Relaxed point defects in MnCo2Ni2Al5 (R-3m)

Each is one defect in a periodic cell, named by the atoms that it adds and removes. Nearby atoms may have rearranged, and its site needn't be the most stable one. Unless it was free, the lattice is the bulk crystal's, which may come from another functional.

One Mn vacancy (Al40Co16Mn7Ni16, net moment 6 μB), relaxed in r2SCAN:
79
Lattice="4.0802 -7.0671 0 -12.2406 7.0671 0 -20.401 11.7785 -16.7743" pbc="T T T"
Al -20.401 9.566 -15.928
Al -26.645 12.885 -15.928
Al -22.317 12.885 -15.928
Al -28.561 16.49 -15.845
Co -24.481 14.134 -15.197
Co -22.489 10.573 -15.087
Co -28.561 14.19 -15.087
Co -30.553 17.64 -15.087
Al -20.401 11.779 -14.306
Al -18.38 8.234 -14.219
Al -24.481 11.8 -14.219
Al -26.502 15.301 -14.219
Ni -20.401 9.444 -13.461
Ni -26.54 12.946 -13.461
Ni -22.423 12.946 -13.461
Ni -16.321 9.423 -13.406
Al -16.321 7.059 -12.585
Al -22.434 10.605 -12.585
Al -18.368 10.605 -12.585
Al -24.481 14.134 -12.615
Ni -18.359 8.246 -11.772
Ni -24.481 11.776 -11.772
Ni -20.401 11.779 -11.785
Ni -26.523 15.313 -11.772
Al -14.283 5.888 -10.979
Al -20.401 9.425 -10.979
Al -16.321 9.423 -10.958
Al -22.439 12.955 -10.979
Co -10.198 3.535 -10.026
Co -16.321 7.064 -10.026
Co -12.241 7.067 -10.047
Co -18.363 10.602 -10.026
Al -12.241 4.712 -9.33
Al -18.361 8.245 -9.33
Al -14.28 8.245 -9.33
Al -20.401 11.779 -9.334
Mn -8.16 2.356 -8.387
Mn -14.281 5.889 -8.387
Mn -10.201 5.889 -8.387
Mn -16.321 9.423 -8.387
Al -10.2 3.534 -7.444
Al -16.321 7.067 -7.444
Al -12.241 7.067 -7.44
Al -18.361 10.601 -7.444
Co -12.241 4.714 -6.749
Co -18.363 8.244 -6.749
Co -14.278 8.244 -6.749
Co -20.401 11.779 -6.727
Al -8.16 2.353 -5.795
Al -14.279 5.89 -5.795
Al -10.203 5.89 -5.795
Al -16.321 9.423 -5.817
Ni -4.08 0.002 -5.002
Ni -10.202 3.532 -5.002
Ni -6.118 3.532 -5.002
Ni -12.241 7.067 -4.989
Al -6.127 1.174 -4.189
Al -12.241 4.719 -4.189
Al -8.16 4.711 -4.159
Al -14.274 8.241 -4.189
Ni -16.321 9.423 -3.368
Ni -2.022 -1.167 -3.313
Ni -8.16 2.334 -3.313
Ni -10.219 5.9 -3.313
Al -4.08 -0.022 -2.555
Al -10.182 3.544 -2.555
Al -6.139 3.544 -2.555
Al -12.241 7.067 -2.468
Co 0 -2.412 -1.688
Co -6.072 1.206 -1.688
Co -2.088 1.206 -1.688
Co -8.16 4.711 -1.578
Al -4.08 2.356 -0.929
Al -1.916 -1.106 -0.846
Al -8.16 2.212 -0.846
Al -10.325 5.961 -0.846
Mn 2.04 -3.534 0
Mn -4.08 0 0
Mn -6.12 3.534 0
